Relaxed structures: LaLiCdAs2

Biaxial strain was applied to LaLiCdAs2 in the (0001) plane. Positive strain is tensile. The atoms and the rest of the lattice relaxed, so that the only stress is the imposed one.

LaLiCdAs2 (P3m1), relaxed in HSE06 (our DFT code):
{"group": "P3m1", "cell": {"a": 4.405, "c": 7.133}, "sites": [["As", "1b", "1/3", "2/3", 0.7407], ["As", "1c", "2/3", "1/3", 0.2255], ["Cd", "1c", "2/3", "1/3", 0.5993], ["La", "1a", 0, 0, 0.9924], ["Li", "1b", "1/3", "2/3", 0.3492]]}

LaLiCdAs2 (P3m1), -1.5% biaxial strain in the (0001) plane, relaxed in HSE06 (our DFT code):
{"group": "P3m1", "cell": {"a": 4.339, "c": 7.205}, "sites": [["As", "1b", "1/3", "2/3", 0.7402], ["As", "1c", "2/3", "1/3", 0.2275], ["Cd", "1c", "2/3", "1/3", 0.5974], ["La", "1a", 0, 0, 0.9925], ["Li", "1b", "1/3", "2/3", 0.3496]]}

LaLiCdAs2 (P3m1), -1.5% biaxial strain in the (0001) plane, relaxed in PBEsol (VASP):
{"group": "P3m1", "cell": {"a": 4.306, "c": 7.108}, "sites": [["As", "1b", "1/3", "2/3", 0.7419], ["As", "1c", "2/3", "1/3", 0.2258], ["Cd", "1c", "2/3", "1/3", 0.5988], ["La", "1a", 0, 0, 0.9902], ["Li", "1b", "1/3", "2/3", 0.3504]]}

LaLiCdAs2 (P3m1), -1.5% biaxial strain in the (0001) plane, relaxed in r2SCAN (our DFT code):
{"group": "P3m1", "cell": {"a": 4.344, "c": 7.212}, "sites": [["As", "1b", "1/3", "2/3", 0.7391], ["As", "1c", "2/3", "1/3", 0.2275], ["Cd", "1c", "2/3", "1/3", 0.597], ["La", "1a", 0, 0, 0.992], ["Li", "1b", "1/3", "2/3", 0.3515]]}

LaLiCdAs2 (P3m1), -0.75% biaxial strain in the (0001) plane, relaxed in HSE06 (our DFT code):
{"group": "P3m1", "cell": {"a": 4.372, "c": 7.169}, "sites": [["As", "1b", "1/3", "2/3", 0.7404], ["As", "1c", "2/3", "1/3", 0.2265], ["Cd", "1c", "2/3", "1/3", 0.5984], ["La", "1a", 0, 0, 0.9924], ["Li", "1b", "1/3", "2/3", 0.3494]]}

LaLiCdAs2 (P3m1), -0.75% biaxial strain in the (0001) plane, relaxed in PBEsol (VASP):
{"group": "P3m1", "cell": {"a": 4.339, "c": 7.068}, "sites": [["As", "1b", "1/3", "2/3", 0.7424], ["As", "1c", "2/3", "1/3", 0.2247], ["Cd", "1c", "2/3", "1/3", 0.6], ["La", "1a", 0, 0, 0.9901], ["Li", "1b", "1/3", "2/3", 0.3499]]}

LaLiCdAs2 (P3m1), -0.75% biaxial strain in the (0001) plane, relaxed in r2SCAN (our DFT code):
{"group": "P3m1", "cell": {"a": 4.377, "c": 7.175}, "sites": [["As", "1b", "1/3", "2/3", 0.7394], ["As", "1c", "2/3", "1/3", 0.2265], ["Cd", "1c", "2/3", "1/3", 0.598], ["La", "1a", 0, 0, 0.992], ["Li", "1b", "1/3", "2/3", 0.3513]]}

LaLiCdAs2 (P3m1), +0.75% biaxial strain in the (0001) plane, relaxed in HSE06 (our DFT code):
{"group": "P3m1", "cell": {"a": 4.438, "c": 7.097}, "sites": [["As", "1b", "1/3", "2/3", 0.7411], ["As", "1c", "2/3", "1/3", 0.2244], ["Cd", "1c", "2/3", "1/3", 0.6001], ["La", "1a", 0, 0, 0.9924], ["Li", "1b", "1/3", "2/3", 0.3491]]}

LaLiCdAs2 (P3m1), +0.75% biaxial strain in the (0001) plane, relaxed in PBEsol (VASP):
{"group": "P3m1", "cell": {"a": 4.405, "c": 6.99}, "sites": [["As", "1b", "1/3", "2/3", 0.7436], ["As", "1c", "2/3", "1/3", 0.2225], ["Cd", "1c", "2/3", "1/3", 0.6021], ["La", "1a", 0, 0, 0.9898], ["Li", "1b", "1/3", "2/3", 0.349]]}

LaLiCdAs2 (P3m1), +0.75% biaxial strain in the (0001) plane, relaxed in r2SCAN (our DFT code):
{"group": "P3m1", "cell": {"a": 4.444, "c": 7.103}, "sites": [["As", "1b", "1/3", "2/3", 0.7402], ["As", "1c", "2/3", "1/3", 0.2245], ["Cd", "1c", "2/3", "1/3", 0.5998], ["La", "1a", 0, 0, 0.9918], ["Li", "1b", "1/3", "2/3", 0.3508]]}

LaLiCdAs2 (P3m1), +1.5% biaxial strain in the (0001) plane, relaxed in HSE06 (our DFT code):
{"group": "P3m1", "cell": {"a": 4.471, "c": 7.062}, "sites": [["As", "1b", "1/3", "2/3", 0.7416], ["As", "1c", "2/3", "1/3", 0.2234], ["Cd", "1c", "2/3", "1/3", 0.6009], ["La", "1a", 0, 0, 0.9923], ["Li", "1b", "1/3", "2/3", 0.3489]]}

LaLiCdAs2 (P3m1), +1.5% biaxial strain in the (0001) plane, relaxed in PBEsol (VASP):
{"group": "P3m1", "cell": {"a": 4.437, "c": 6.951}, "sites": [["As", "1b", "1/3", "2/3", 0.7443], ["As", "1c", "2/3", "1/3", 0.2214], ["Cd", "1c", "2/3", "1/3", 0.6032], ["La", "1a", 0, 0, 0.9897], ["Li", "1b", "1/3", "2/3", 0.3485]]}

LaLiCdAs2 (P3m1), +1.5% biaxial strain in the (0001) plane, relaxed in r2SCAN (our DFT code):
{"group": "P3m1", "cell": {"a": 4.477, "c": 7.067}, "sites": [["As", "1b", "1/3", "2/3", 0.7407], ["As", "1c", "2/3", "1/3", 0.2234], ["Cd", "1c", "2/3", "1/3", 0.6006], ["La", "1a", 0, 0, 0.9917], ["Li", "1b", "1/3", "2/3", 0.3506]]}

LaLiCdAs2 (P3m1), +1.5% biaxial strain in the (0001) plane, other dimensions held, relaxed in HSE06 (our DFT code):
{"group": "P3m1", "cell": {"a": 4.471, "c": 7.133}, "sites": [["As", "1b", "1/3", "2/3", 0.7414], ["As", "1c", "2/3", "1/3", 0.224], ["Cd", "1c", "2/3", "1/3", 0.6], ["La", "1a", 0, 0, 0.9927], ["Li", "1b", "1/3", "2/3", 0.349]]}

LaLiCdAs2 (P3m1), +1.5% biaxial strain in the (0001) plane, other dimensions held, relaxed in PBEsol (VASP):
{"group": "P3m1", "cell": {"a": 4.437, "c": 7.029}, "sites": [["As", "1b", "1/3", "2/3", 0.7439], ["As", "1c", "2/3", "1/3", 0.2221], ["Cd", "1c", "2/3", "1/3", 0.602], ["La", "1a", 0, 0, 0.9901], ["Li", "1b", "1/3", "2/3", 0.3489]]}

LaLiCdAs2 (P3m1), +1.5% biaxial strain in the (0001) plane, other dimensions held, relaxed in r2SCAN (our DFT code):
{"group": "P3m1", "cell": {"a": 4.477, "c": 7.139}, "sites": [["As", "1b", "1/3", "2/3", 0.7405], ["As", "1c", "2/3", "1/3", 0.224], ["Cd", "1c", "2/3", "1/3", 0.5996], ["La", "1a", 0, 0, 0.9921], ["Li", "1b", "1/3", "2/3", 0.3509]]}
